Relaxed structures from a DFT study of the reaction N-H* + Mo(NtBu)2(NMe2)2 → N-Mo(NtBu)2(NMe2)* + HNMe2 (first ligand exchange) on β-Si3N4(0001) with 6.0 NH2 and 6.0 NH per nm²

They can include metastable forms and reference structures, such as a clean host or a free molecule. Learned potentials proposed many of the starting structures, and made any amorphous part.

A slab (C10H68MoN72Si45), relaxed in r2SCAN+rVV10 with the first 60 atoms held:
196
Lattice="13.1581 0 0 -6.5791 11.3953 0 0 0 30" pbc="T T F"
H 10.907 0.976 6
H 6.859 1.361 6
H 1.971 1.461 6
H 4.328 4.775 6
H 0.28 5.159 6
H 8.55 5.26 6
H -2.251 8.573 6
H 6.859 8.958 6
H 1.971 9.058 6
H 4.546 1.866 6.36
H -0.657 2.727 6.36
H 9.269 3.005 6.359
H -2.033 5.664 6.36
H 5.922 6.525 6.36
H 2.689 6.803 6.359
H 4.546 9.463 6.36
H -0.657 10.323 6.36
H -3.89 10.602 6.359
N 8.772 0 7.197
Si 10.487 0.212 7.197
Si 7.731 1.379 7.197
Si 1.52 2.207 7.197
N -0.203 2.392 7.197
N 4.609 2.426 7.197
N 8.752 2.779 7.197
N 2.193 3.798 7.197
Si 3.908 4.011 7.197
Si 1.152 5.177 7.197
Si 8.099 6.006 7.197
N -1.97 6.225 7.197
N 6.376 6.191 7.197
N 2.173 6.577 7.197
N -4.386 7.597 7.197
Si -2.672 7.809 7.197
Si 7.731 8.975 7.197
Si 1.52 9.804 7.197
N -0.203 9.989 7.197
N 4.609 10.023 7.197
N -4.406 10.375 7.197
N 4.386 0 8.649
N 10.985 1.02 8.649
N 1.97 1.372 8.649
N 6.783 1.406 8.649
Si 5.059 1.591 8.649
Si -1.152 2.42 8.649
Si 9.251 3.586 8.649
N -2.193 3.799 8.649
N 4.406 4.818 8.649
N 0.203 5.205 8.649
N 8.549 5.171 8.649
Si -1.52 5.389 8.649
Si 5.427 6.218 8.649
Si 2.672 7.384 8.649
N 4.386 7.597 8.649
N -2.173 8.617 8.649
N 1.97 8.969 8.649
N 6.782 9.003 8.649
Si 5.059 9.188 8.649
Si -1.152 10.017 8.649
Si -3.908 11.183 8.649
Si 10.49 0.2 10.099
Si 7.737 1.391 10.105
Si 1.506 2.208 10.102
N -0.218 2.392 10.094
N 4.617 2.412 10.095
N 8.76 2.792 10.093
N 2.193 3.799 10.133
Si 3.914 3.997 10.101
Si 1.159 5.189 10.101
Si 8.085 6.006 10.102
N -1.962 6.212 10.094
N 6.36 6.191 10.095
N 2.182 6.591 10.096
N -4.387 7.597 10.131
Si -2.666 7.797 10.1
Si 7.737 8.988 10.101
Si 1.505 9.803 10.105
N -0.22 9.987 10.096
N 4.615 10.009 10.095
N -4.399 10.39 10.095
N 2.192 11.393 10.131
N 10.987 1.004 11.549
N 4.386 0 11.65
N 1.952 1.376 11.557
N 6.797 1.423 11.558
Si 5.08 1.586 11.557
Si -1.165 2.408 11.554
Si 9.245 3.6 11.556
N -2.193 3.798 11.646
N 4.41 4.802 11.557
N 0.217 5.225 11.556
N 8.531 5.176 11.556
Si -1.505 5.384 11.554
Si 5.416 6.207 11.556
Si 2.667 7.4 11.558
N -2.172 8.6 11.553
N 1.945 8.969 11.566
N 6.792 9.018 11.556
Si 5.072 9.186 11.557
Si -1.164 10.004 11.557
Si -3.911 11.199 11.555
N 4.386 7.598 11.653
N -0.157 2.422 12.934
N 4.558 2.45 12.937
N 8.746 2.731 12.936
N 6.42 6.219 12.938
N -2.021 6.25 12.933
N 2.195 6.511 12.948
N -0.166 10.012 12.943
N 4.553 10.056 12.936
N -4.404 10.321 12.937
Si 10.466 0.239 13.014
Si 7.716 1.371 13.036
Si 1.536 2.208 13.019
Si 3.897 4.019 13.016
Si 1.14 5.158 13.02
Si 8.115 6.004 13.02
Si -2.684 7.821 13.012
Si 7.725 8.958 13.014
Si 1.529 9.813 13.031
N 8.763 0.004 13.179
N 2.192 3.798 13.189
N 8.77 7.596 13.182
H 4.145 1.816 13.619
H 9.49 2.693 13.633
H -0.501 3.097 13.616
H -2.43 5.618 13.62
H 2.987 6.393 13.584
H 6.08 6.894 13.622
H 4.163 9.427 13.634
H -3.645 10.273 13.616
H -0.524 10.668 13.634
H 1.991 7.951 14.31
N 10.904 1.149 14.409
N 6.755 1.323 14.446
N 2.097 1.375 14.43
N 4.342 4.924 14.427
N 0.122 5.087 14.412
N 8.67 5.173 14.43
N -2.248 8.717 14.425
N 6.719 8.904 14.424
H 11.886 1.348 14.535
H 5.329 5.113 14.543
H -0.528 5.849 14.55
N 2.032 8.962 14.452
H 6.079 9.678 14.537
H 1.786 0.424 14.562
H 6.022 1.987 14.625
H 8.356 4.223 14.57
H -1.266 8.888 14.598
H 7.001 0.738 15.232
H 10.489 0.746 15.241
H 2.031 1.91 15.285
H 3.939 4.558 15.28
H 0.603 4.861 15.27
H 8.608 5.712 15.283
H -2.721 8.404 15.261
H 7.227 8.724 15.279
H -2.046 10.81 15.954
Mo 1.974 9.508 16.354
H 4.856 9.319 16.518
H 2.068 5.478 16.608
H 5.469 10.977 16.63
H 5.141 0.875 16.746
N 0.47 10.338 16.778
N 3.386 10.78 16.878
C -1.786 11.25 16.919
H 4.333 6.484 16.995
H -1.445 8.487 17.01
C 4.735 10.268 17.042
H 10.535 1.363 17.319
N 2.242 8.043 17.259
H 8.791 1.048 17.368
H -2.686 11.296 17.537
C 9.768 0.629 17.601
C 1.754 5.712 17.627
H 0.683 5.921 17.621
C -0.701 10.427 17.626
C -1.217 9.019 17.934
C 4.042 6.644 18.036
C 2.537 6.933 18.122
H 4.977 10.111 18.103
H 1.944 4.846 18.266
H 4.613 7.486 18.429
H -0.453 8.451 18.464
H 4.294 5.752 18.615
H -2.118 9.066 18.551
H 9.841 0.478 18.688
H 6.668 0.725 18.729
C -0.297 11.12 18.933
H 0.481 10.545 19.439
C 2.152 7.272 19.564
H 1.078 7.444 19.649
H -1.159 11.212 19.598
H 2.673 8.174 19.89
H 2.424 6.451 20.232

A slab (C10H68MoN72Si45), relaxed in r2SCAN+rVV10 with the first 60 atoms held:
196
Lattice="13.1581 0 0 -6.5791 11.3953 0 0 0 30" pbc="T T F"
H 10.907 0.976 6
H 6.859 1.361 6
H 1.971 1.461 6
H 4.328 4.775 6
H 0.28 5.159 6
H 8.55 5.26 6
H -2.251 8.573 6
H 6.859 8.958 6
H 1.971 9.058 6
H 4.546 1.866 6.36
H -0.657 2.727 6.36
H 9.269 3.005 6.359
H -2.033 5.664 6.36
H 5.922 6.525 6.36
H 2.689 6.803 6.359
H 4.546 9.463 6.36
H -0.657 10.323 6.36
H -3.89 10.602 6.359
N 8.772 0 7.197
Si 10.487 0.212 7.197
Si 7.731 1.379 7.197
Si 1.52 2.207 7.197
N -0.203 2.392 7.197
N 4.609 2.426 7.197
N 8.752 2.779 7.197
N 2.193 3.798 7.197
Si 3.908 4.011 7.197
Si 1.152 5.177 7.197
Si 8.099 6.006 7.197
N -1.97 6.225 7.197
N 6.376 6.191 7.197
N 2.173 6.577 7.197
N -4.386 7.597 7.197
Si -2.672 7.809 7.197
Si 7.731 8.975 7.197
Si 1.52 9.804 7.197
N -0.203 9.989 7.197
N 4.609 10.023 7.197
N -4.406 10.375 7.197
N 4.386 0 8.649
N 10.985 1.02 8.649
N 1.97 1.372 8.649
N 6.783 1.406 8.649
Si 5.059 1.591 8.649
Si -1.152 2.42 8.649
Si 9.251 3.586 8.649
N -2.193 3.799 8.649
N 4.406 4.818 8.649
N 0.203 5.205 8.649
N 8.549 5.171 8.649
Si -1.52 5.389 8.649
Si 5.427 6.218 8.649
Si 2.672 7.384 8.649
N 4.386 7.597 8.649
N -2.173 8.617 8.649
N 1.97 8.969 8.649
N 6.782 9.003 8.649
Si 5.059 9.188 8.649
Si -1.152 10.017 8.649
Si -3.908 11.183 8.649
Si 10.492 0.2 10.102
Si 7.74 1.389 10.098
Si 1.505 2.208 10.102
N -0.219 2.392 10.096
N 4.616 2.414 10.094
N 8.762 2.792 10.095
N 2.192 3.799 10.131
Si 3.913 3.999 10.101
Si 1.159 5.189 10.101
Si 8.086 6.006 10.102
N -1.962 6.21 10.095
N 6.36 6.19 10.096
N 2.182 6.591 10.097
N -4.386 7.596 10.129
Si -2.665 7.796 10.102
Si 7.739 8.987 10.1
Si 1.507 9.803 10.103
N -0.218 9.986 10.093
N 4.616 10.008 10.097
N -4.399 10.389 10.094
N 2.193 11.394 10.124
N 6.795 1.421 11.545
N 4.387 0.002 11.643
N 10.989 1 11.556
N 1.954 1.377 11.555
Si 5.078 1.587 11.554
Si -1.163 2.403 11.559
Si 9.244 3.6 11.559
N 4.409 4.802 11.558
N 0.216 5.217 11.556
N 8.532 5.175 11.557
Si -1.505 5.382 11.557
Si 5.417 6.205 11.558
Si 2.666 7.401 11.559
N -2.169 8.6 11.555
N 1.95 8.971 11.562
N 6.795 9.013 11.554
Si 5.075 9.183 11.558
Si -1.164 10.006 11.552
Si -3.909 11.201 11.553
N 10.965 3.795 11.654
N 4.386 7.596 11.657
N -0.159 2.403 12.942
N 4.575 2.453 12.939
N 8.738 2.732 12.943
N 6.422 6.216 12.942
N -2.016 6.251 12.938
N 2.178 6.516 12.947
N -0.164 10.018 12.933
N 4.572 10.053 12.942
N -4.401 10.325 12.935
Si 10.476 0.229 13.024
Si 7.718 1.361 13.008
Si 1.536 2.201 13.022
Si 3.899 4.017 13.017
Si 1.142 5.151 13.018
Si 8.119 6.008 13.021
Si -2.677 7.826 13.019
Si 7.731 8.963 13.01
Si 1.529 9.822 13.021
N 8.773 0.003 13.148
N 2.194 3.792 13.183
N -4.383 7.598 13.18
H 4.182 1.818 13.632
H 9.493 2.678 13.627
H -0.509 3.062 13.636
H -2.44 5.619 13.617
H 2.953 6.432 13.605
H 6.086 6.899 13.621
H -3.646 10.283 13.619
H -0.51 10.686 13.62
H 4.234 9.425 13.666
H 1.74 7.975 14.345
N 10.874 1.114 14.449
N 6.733 1.236 14.415
N 2.104 1.377 14.432
N 4.33 4.923 14.431
N 0.131 5.077 14.416
N 8.683 5.181 14.431
N -2.237 8.722 14.432
N 6.744 8.891 14.428
H -0.545 5.816 14.543
N 1.971 8.967 14.459
H 1.786 0.43 14.581
H 8.379 4.228 14.569
H 5.314 5.123 14.558
H -1.256 8.915 14.579
H 6.084 9.637 14.597
H 11.845 1.293 14.658
H 6.111 1.987 14.668
H 7.23 0.844 15.204
H 10.347 0.822 15.265
H 2.051 1.924 15.281
H 3.918 4.561 15.281
H 0.603 4.844 15.277
H 8.633 5.717 15.286
H -2.672 8.388 15.281
H 7.276 8.681 15.262
H 3.937 7.042 16.25
Mo 2.348 9.418 16.341
H 5.622 7.521 16.373
H 8.065 2.337 16.483
H -0.723 6.967 16.561
N 4.244 9.069 16.726
C 4.628 7.672 16.813
N 2.098 11.116 16.782
H 6.129 0.687 16.991
H 6.193 9.793 17.02
H 1.458 5.717 17.091
H 4.9 10.985 17.248
N 1.416 8.325 17.334
C 8.506 2.055 17.44
H 9.589 2.171 17.36
C 5.175 9.943 17.404
C -0.755 7.318 17.594
H -1.236 8.298 17.607
C 8.151 0.608 17.809
C 6.633 0.433 17.924
H 4.648 7.323 17.857
C 1.351 6.05 18.125
H 8.141 2.742 18.208
H -1.354 6.622 18.185
C 0.667 7.423 18.161
H -0.178 10.788 18.161
H 5.204 9.746 18.487
H 2.347 6.112 18.566
H 6.237 1.072 18.717
H 0.766 5.311 18.677
C 8.806 0.253 19.15
H 9.89 0.368 19.086
H 2.004 10.612 19.411
C 0.623 7.943 19.601
H 0.128 8.915 19.642
H 8.435 0.906 19.944
H 1.635 8.053 19.993
H 0.074 7.248 20.241

A slab (C10H68MoN72Si45), relaxed in r2SCAN+rVV10 with the first 60 atoms held:
196
Lattice="13.1581 0 0 -6.5791 11.3953 0 0 0 30" pbc="T T F"
H 10.907 0.976 6
H 6.859 1.361 6
H 1.971 1.461 6
H 4.328 4.775 6
H 0.28 5.159 6
H 8.55 5.26 6
H -2.251 8.573 6
H 6.859 8.958 6
H 1.971 9.058 6
H 4.546 1.866 6.36
H -0.657 2.727 6.36
H 9.269 3.005 6.359
H -2.033 5.664 6.36
H 5.922 6.525 6.36
H 2.689 6.803 6.359
H 4.546 9.463 6.36
H -0.657 10.323 6.36
H -3.89 10.602 6.359
N 8.772 0 7.197
Si 10.487 0.212 7.197
Si 7.731 1.379 7.197
Si 1.52 2.207 7.197
N -0.203 2.392 7.197
N 4.609 2.426 7.197
N 8.752 2.779 7.197
N 2.193 3.798 7.197
Si 3.908 4.011 7.197
Si 1.152 5.177 7.197
Si 8.099 6.006 7.197
N -1.97 6.225 7.197
N 6.376 6.191 7.197
N 2.173 6.577 7.197
N -4.386 7.597 7.197
Si -2.672 7.809 7.197
Si 7.731 8.975 7.197
Si 1.52 9.804 7.197
N -0.203 9.989 7.197
N 4.609 10.023 7.197
N -4.406 10.375 7.197
N 4.386 0 8.649
N 10.985 1.02 8.649
N 1.97 1.372 8.649
N 6.783 1.406 8.649
Si 5.059 1.591 8.649
Si -1.152 2.42 8.649
Si 9.251 3.586 8.649
N -2.193 3.799 8.649
N 4.406 4.818 8.649
N 0.203 5.205 8.649
N 8.549 5.171 8.649
Si -1.52 5.389 8.649
Si 5.427 6.218 8.649
Si 2.672 7.384 8.649
N 4.386 7.597 8.649
N -2.173 8.617 8.649
N 1.97 8.969 8.649
N 6.782 9.003 8.649
Si 5.059 9.188 8.649
Si -1.152 10.017 8.649
Si -3.908 11.183 8.649
Si 10.492 0.2 10.102
Si 7.74 1.389 10.098
Si 1.505 2.208 10.102
N -0.219 2.392 10.096
N 4.616 2.414 10.094
N 8.762 2.792 10.095
N 2.193 3.799 10.13
Si 3.913 3.999 10.101
Si 1.159 5.189 10.102
Si 8.085 6.006 10.102
N -1.962 6.21 10.095
N 6.36 6.19 10.096
N 2.182 6.591 10.097
N -4.386 7.596 10.13
Si -2.665 7.796 10.101
Si 7.739 8.987 10.1
Si 1.507 9.804 10.103
N -0.218 9.987 10.093
N 4.617 10.008 10.097
N -4.399 10.389 10.094
N 2.193 11.394 10.125
N 6.795 1.421 11.545
N 4.387 0.002 11.643
N 10.989 1 11.556
N 1.954 1.377 11.556
Si 5.079 1.587 11.554
Si -1.164 2.404 11.559
Si 9.244 3.6 11.559
N 4.409 4.801 11.558
N 0.216 5.218 11.556
N 8.532 5.176 11.557
Si -1.505 5.383 11.557
Si 5.417 6.205 11.558
Si 2.666 7.401 11.559
N -2.169 8.6 11.554
N 1.95 8.971 11.562
N 6.796 9.014 11.554
Si 5.076 9.183 11.558
Si -1.164 10.006 11.552
Si -3.909 11.201 11.553
N 10.964 3.795 11.653
N 4.386 7.596 11.656
N -0.159 2.405 12.942
N 4.575 2.453 12.939
N 8.739 2.732 12.942
N 6.423 6.217 12.942
N -2.016 6.251 12.938
N 2.18 6.516 12.946
N -0.164 10.018 12.932
N 4.572 10.053 12.942
N -4.399 10.324 12.934
Si 10.476 0.23 13.024
Si 7.719 1.361 13.009
Si 1.536 2.202 13.022
Si 3.899 4.017 13.017
Si 1.142 5.151 13.018
Si 8.119 6.008 13.02
Si -2.677 7.826 13.019
Si 7.731 8.963 13.01
Si 1.529 9.822 13.022
N 8.773 0.003 13.149
N 2.194 3.793 13.185
N -4.383 7.598 13.18
H 4.182 1.818 13.632
H 9.494 2.678 13.627
H -0.511 3.063 13.635
H -2.435 5.619 13.62
H 2.956 6.432 13.605
H 6.086 6.898 13.622
H -3.644 10.281 13.618
H -0.51 10.687 13.619
H 4.235 9.425 13.667
H 1.741 7.975 14.346
N 10.875 1.115 14.448
N 6.734 1.237 14.415
N 2.101 1.375 14.432
N 4.333 4.922 14.432
N 0.131 5.083 14.416
N 8.681 5.181 14.431
N -2.237 8.723 14.431
N 6.746 8.894 14.429
H -0.541 5.826 14.538
N 1.97 8.967 14.459
H 1.785 0.426 14.572
H 8.378 4.228 14.57
H 5.316 5.122 14.558
H -1.256 8.917 14.576
H 6.083 9.638 14.596
H 11.846 1.296 14.655
H 6.11 1.988 14.667
H 7.229 0.846 15.206
H 10.349 0.825 15.266
H 2.041 1.915 15.283
H 3.922 4.561 15.283
H 0.605 4.862 15.28
H 8.632 5.718 15.285
H -2.67 8.389 15.281
H 7.279 8.688 15.263
H 3.956 7.054 16.254
Mo 2.352 9.42 16.34
H 5.639 7.541 16.375
H 8.043 2.338 16.502
H -0.704 6.978 16.53
N 4.253 9.085 16.716
C 4.645 7.691 16.813
N 2.088 11.115 16.784
H 6.116 0.669 16.988
H 1.473 5.718 17.042
H 6.195 9.829 17.016
H 4.889 11.006 17.245
N 1.432 8.32 17.333
H 9.567 2.17 17.378
C 5.175 9.967 17.399
C 8.484 2.05 17.457
C -0.739 7.307 17.57
H -1.222 8.286 17.602
C 8.135 0.599 17.815
C 6.618 0.416 17.923
H 4.665 7.35 17.859
C 1.365 6.031 18.083
H -1.338 6.597 18.145
C 0.681 7.403 18.142
H 8.116 2.729 18.229
H -0.19 10.771 18.158
H 2.36 6.084 18.527
H 5.204 9.767 18.481
H 0.779 5.281 18.62
H 6.215 1.053 18.714
H 9.87 0.354 19.095
C 8.787 0.238 19.156
H 1.985 10.597 19.412
C 0.633 7.898 19.591
H 0.138 8.868 19.647
H 8.414 0.888 19.951
H 1.645 8.002 19.988
H 0.084 7.192 20.218

A slab (C10H68MoN72Si45), relaxed in r2SCAN+rVV10 with the first 60 atoms held:
196
Lattice="13.1581 0 0 -6.5791 11.3953 0 0 0 30" pbc="T T F"
H 10.907 0.976 6
H 6.859 1.361 6
H 1.971 1.461 6
H 4.328 4.775 6
H 0.28 5.159 6
H 8.55 5.26 6
H -2.251 8.573 6
H 6.859 8.958 6
H 1.971 9.058 6
H 4.546 1.866 6.36
H -0.657 2.727 6.36
H 9.268 3.005 6.359
H -2.033 5.664 6.36
H 5.922 6.525 6.36
H 2.69 6.803 6.359
H 4.546 9.463 6.36
H -0.657 10.323 6.36
H -3.89 10.602 6.359
N 8.772 0 7.197
Si 10.487 0.212 7.197
Si 7.731 1.378 7.197
Si 1.52 2.207 7.197
N -0.203 2.392 7.197
N 4.609 2.426 7.197
N 8.752 2.779 7.197
N 2.193 3.798 7.197
Si 3.908 4.011 7.197
Si 1.152 5.177 7.197
Si 8.099 6.006 7.197
N -1.97 6.225 7.197
N 6.376 6.19 7.197
N 2.173 6.577 7.197
N -4.386 7.597 7.197
Si -2.672 7.809 7.197
Si 7.731 8.975 7.197
Si 1.52 9.804 7.197
N -0.203 9.989 7.197
N 4.609 10.023 7.197
N -4.406 10.375 7.197
N 4.386 0 8.649
N 10.985 1.02 8.649
N 1.97 1.372 8.649
N 6.782 1.406 8.649
Si 5.059 1.591 8.649
Si -1.152 2.42 8.649
Si 9.251 3.586 8.649
N -2.193 3.798 8.649
N 4.406 4.818 8.649
N 0.203 5.205 8.649
N 8.549 5.171 8.649
Si -1.52 5.39 8.649
Si 5.427 6.218 8.649
Si 2.672 7.384 8.649
N 4.386 7.597 8.649
N -2.173 8.617 8.649
N 1.97 8.969 8.649
N 6.782 9.003 8.649
Si 5.059 9.188 8.649
Si -1.152 10.017 8.649
Si -3.908 11.183 8.649
N 8.774 0 10.125
Si 10.495 0.2 10.104
Si 7.739 1.389 10.098
Si 1.505 2.207 10.104
N -0.22 2.393 10.097
N 4.613 2.412 10.095
N 8.762 2.791 10.095
N 2.192 3.798 10.133
Si 3.913 3.998 10.103
Si 1.16 5.189 10.101
Si 8.085 6.006 10.101
N -1.961 6.213 10.095
N 6.36 6.187 10.095
N 2.183 6.588 10.094
N -4.386 7.596 10.129
Si -2.666 7.798 10.102
Si 7.739 8.987 10.101
Si 1.506 9.805 10.102
N -0.22 9.989 10.096
N 4.619 10.01 10.095
N -4.4 10.391 10.096
N 6.793 1.42 11.548
N 10.996 1 11.562
N 1.944 1.377 11.564
Si 5.074 1.587 11.557
Si -1.165 2.41 11.557
Si 9.247 3.602 11.555
N -2.192 3.801 11.65
N 4.41 4.798 11.558
N 0.218 5.222 11.558
N 8.532 5.174 11.556
Si -1.503 5.389 11.556
Si 5.416 6.203 11.556
Si 2.67 7.402 11.554
N 4.389 7.593 11.644
N -2.171 8.6 11.557
N 1.95 8.969 11.553
N 6.796 9.012 11.553
Si 5.077 9.18 11.555
Si -1.165 10.005 11.558
Si -3.915 11.199 11.56
N 4.383 0.001 11.652
N 4.567 2.452 12.941
N 8.754 2.72 12.934
N 6.42 6.211 12.939
N -2.019 6.251 12.938
N 2.179 6.534 12.941
N -0.162 10.006 12.94
N 4.565 10.04 12.935
N -4.412 10.322 12.941
Si 10.465 0.209 13.02
Si 7.725 1.354 13.005
Si 1.536 2.214 13.026
N -0.164 2.448 12.95
Si 3.9 4.024 13.024
Si 1.154 5.173 13.016
Si 8.115 6.005 13.018
Si -2.684 7.826 13.02
Si 7.72 8.957 13.017
Si 1.535 9.798 13.019
N 2.188 11.387 13.141
N 2.193 3.803 13.188
N 8.771 7.594 13.182
H 4.175 1.819 13.636
H 9.484 2.705 13.643
H -0.462 3.191 13.587
H -2.444 5.617 13.614
H 2.927 6.506 13.633
H 6.079 6.889 13.62
H 4.181 9.408 13.637
H -3.661 10.283 13.629
H -0.493 10.684 13.626
H 11.872 1.492 14.284
N 6.751 1.271 14.427
N 2.082 1.376 14.437
N 4.339 4.923 14.436
N 0.143 5.119 14.422
N 8.68 5.174 14.427
N -2.245 8.722 14.432
N 6.729 8.868 14.429
N 10.968 1.036 14.451
H -0.524 5.874 14.515
N 2.1 9.014 14.45
H 1.757 0.428 14.565
H 6.119 2.037 14.61
H 8.355 4.231 14.587
H 5.321 5.12 14.571
H -1.266 8.933 14.568
H 6.104 9.632 14.65
H 1.764 8.083 14.652
H 7.327 1.053 15.232
H 7.241 8.572 15.248
H 2.004 1.911 15.291
H 3.908 4.59 15.287
H 0.656 4.983 15.283
H 8.661 5.721 15.276
H -2.678 8.4 15.287
H 2.063 9.62 15.263
H -1.893 4.443 16.144
Mo 10.722 0.648 16.368
H -0.148 10.997 16.495
H 0.351 3.358 16.703
N 9.061 0.197 16.803
H 5.367 8.428 16.766
H 3.733 9.079 16.9
N 5.253 10.524 16.941
H 7.055 2.062 17.023
H 7.28 9.952 17.015
H 0.411 0.296 17.116
N 11.327 2.035 17.233
C -2.151 4.419 17.204
H 9.924 4.305 17.291
C 4.755 9.198 17.253
H 0.672 9.701 17.38
C 6.608 10.719 17.421
C 0.302 10.727 17.452
H -1.858 5.367 17.664
C 8.029 0.28 17.821
C 0.077 3.395 17.759
C 7.52 1.72 17.949
C -1.444 3.248 17.897
H 8.354 2.386 18.178
H 0.414 4.343 18.184
H -0.476 10.758 18.219
H 0.586 2.581 18.279
H 4.782 9.013 18.338
H 6.654 10.653 18.519
H 6.78 1.793 18.75
H 2.451 10.222 19.083
C 2.06 11.237 19.161
H 9.46 0.508 19.432
C -1.834 3.184 19.376
H 10.243 3.085 19.481
H 11.797 2.325 19.856
H -1.517 4.091 19.895
H 1.307 11.261 19.952

A slab (C10H68MoN72Si45), relaxed in r2SCAN+rVV10 with the first 60 atoms held:
196
Lattice="13.1581 0 0 -6.5791 11.3953 0 0 0 30" pbc="T T F"
H 10.907 0.976 6
H 6.859 1.361 6
H 1.971 1.461 6
H 4.328 4.775 6
H 0.28 5.159 6
H 8.55 5.26 6
H -2.251 8.573 6
H 6.859 8.958 6
H 1.971 9.058 6
H 4.546 1.866 6.36
H -0.657 2.727 6.36
H 9.269 3.005 6.359
H -2.033 5.664 6.36
H 5.922 6.525 6.36
H 2.689 6.803 6.359
H 4.546 9.463 6.36
H -0.657 10.323 6.36
H -3.89 10.602 6.359
N 8.772 0 7.197
Si 10.487 0.212 7.197
Si 7.731 1.379 7.197
Si 1.52 2.207 7.197
N -0.203 2.392 7.197
N 4.609 2.426 7.197
N 8.752 2.779 7.197
N 2.193 3.798 7.197
Si 3.908 4.011 7.197
Si 1.152 5.177 7.197
Si 8.099 6.006 7.197
N -1.97 6.225 7.197
N 6.376 6.191 7.197
N 2.173 6.577 7.197
N -4.386 7.597 7.197
Si -2.672 7.809 7.197
Si 7.731 8.975 7.197
Si 1.52 9.804 7.197
N -0.203 9.989 7.197
N 4.609 10.023 7.197
N -4.406 10.375 7.197
N 4.386 0 8.649
N 10.985 1.02 8.649
N 1.97 1.372 8.649
N 6.783 1.406 8.649
Si 5.059 1.591 8.649
Si -1.152 2.42 8.649
Si 9.251 3.586 8.649
N -2.193 3.799 8.649
N 4.406 4.818 8.649
N 0.203 5.205 8.649
N 8.549 5.171 8.649
Si -1.52 5.389 8.649
Si 5.427 6.218 8.649
Si 2.672 7.384 8.649
N 4.386 7.597 8.649
N -2.173 8.617 8.649
N 1.97 8.969 8.649
N 6.782 9.003 8.649
Si 5.059 9.188 8.649
Si -1.152 10.017 8.649
Si -3.908 11.183 8.649
Si 10.492 0.2 10.102
Si 7.74 1.389 10.098
Si 1.505 2.208 10.102
N -0.219 2.392 10.096
N 4.616 2.414 10.094
N 8.762 2.792 10.095
N 2.192 3.799 10.131
Si 3.913 3.999 10.101
Si 1.159 5.189 10.102
Si 8.085 6.006 10.102
N -1.962 6.21 10.096
N 6.36 6.19 10.096
N 2.182 6.591 10.097
N -4.386 7.596 10.13
Si -2.665 7.796 10.101
Si 7.739 8.987 10.1
Si 1.507 9.804 10.103
N -0.218 9.987 10.093
N 4.616 10.008 10.097
N -4.399 10.389 10.094
N 2.194 11.394 10.124
N 6.795 1.421 11.545
N 4.387 0.002 11.643
N 10.989 1 11.557
N 1.954 1.378 11.555
Si 5.078 1.587 11.554
Si -1.163 2.403 11.559
Si 9.244 3.6 11.559
N 4.409 4.801 11.558
N 0.216 5.217 11.556
N 8.533 5.176 11.557
Si -1.505 5.383 11.557
Si 5.417 6.205 11.558
Si 2.666 7.401 11.559
N -2.169 8.6 11.554
N 1.95 8.972 11.562
N 6.795 9.014 11.554
Si 5.075 9.183 11.558
Si -1.165 10.006 11.552
Si -3.91 11.201 11.553
N 10.964 3.795 11.654
N 4.386 7.596 11.657
N -0.158 2.404 12.942
N 4.575 2.453 12.939
N 8.739 2.732 12.942
N 6.423 6.217 12.941
N -2.016 6.251 12.938
N 2.178 6.517 12.946
N -0.164 10.018 12.932
N 4.571 10.053 12.942
N -4.401 10.326 12.935
Si 10.476 0.229 13.024
Si 7.718 1.361 13.009
Si 1.537 2.202 13.022
Si 3.899 4.018 13.017
Si 1.142 5.151 13.018
Si 8.119 6.009 13.02
Si -2.677 7.826 13.019
Si 7.73 8.963 13.011
Si 1.528 9.822 13.022
N 8.773 0.003 13.149
N 2.194 3.793 13.184
N -4.383 7.599 13.18
H 4.182 1.818 13.632
H 9.494 2.678 13.626
H -0.51 3.061 13.637
H -2.437 5.62 13.619
H 2.953 6.435 13.606
H 6.085 6.897 13.621
H -3.646 10.283 13.619
H -0.511 10.686 13.62
H 4.235 9.424 13.667
N 10.876 1.114 14.448
N 6.733 1.237 14.414
N 2.103 1.377 14.432
N 4.334 4.923 14.431
N 0.133 5.08 14.418
N 8.681 5.182 14.431
H 1.73 7.978 14.353
N -2.239 8.723 14.431
N 6.745 8.892 14.429
H -0.542 5.82 14.543
N 1.966 8.968 14.462
H 1.787 0.429 14.576
H 8.378 4.228 14.568
H 5.318 5.12 14.557
H -1.257 8.915 14.578
H 6.083 9.637 14.598
H 11.848 1.292 14.654
H 6.11 1.988 14.667
H 7.229 0.845 15.205
H 10.351 0.821 15.266
H 2.047 1.921 15.282
H 3.922 4.563 15.282
H 0.608 4.854 15.279
H 8.625 5.718 15.285
H -2.673 8.389 15.28
H 7.277 8.683 15.263
H 3.927 7.043 16.257
Mo 2.349 9.424 16.342
H 5.615 7.515 16.366
H 8.085 2.348 16.471
H -0.71 6.972 16.551
N 4.247 9.071 16.721
C 4.625 7.673 16.812
N 2.104 11.123 16.782
H 6.14 0.712 16.989
H 6.197 9.784 17.034
H 1.455 5.722 17.125
H 4.909 10.984 17.248
H 9.609 2.177 17.346
N 1.416 8.337 17.34
C 8.526 2.066 17.428
C 5.176 9.941 17.408
C -0.757 7.333 17.58
H -1.238 8.313 17.577
C 8.164 0.623 17.804
C 6.645 0.458 17.922
H 4.65 7.329 17.858
H 8.165 2.757 18.194
C 1.339 6.069 18.154
H -1.365 6.642 18.169
C 0.656 7.443 18.166
H -0.172 10.816 18.163
H 5.194 9.744 18.491
H 2.33 6.135 18.604
H 6.255 1.103 18.713
H 0.747 5.338 18.71
C 8.819 0.27 19.146
H 9.903 0.37 19.078
H 2.003 10.636 19.417
C 0.591 7.977 19.6
H 0.1 8.95 19.624
H 8.459 0.936 19.934
H 1.598 8.087 20.008
H 0.03 7.29 20.238
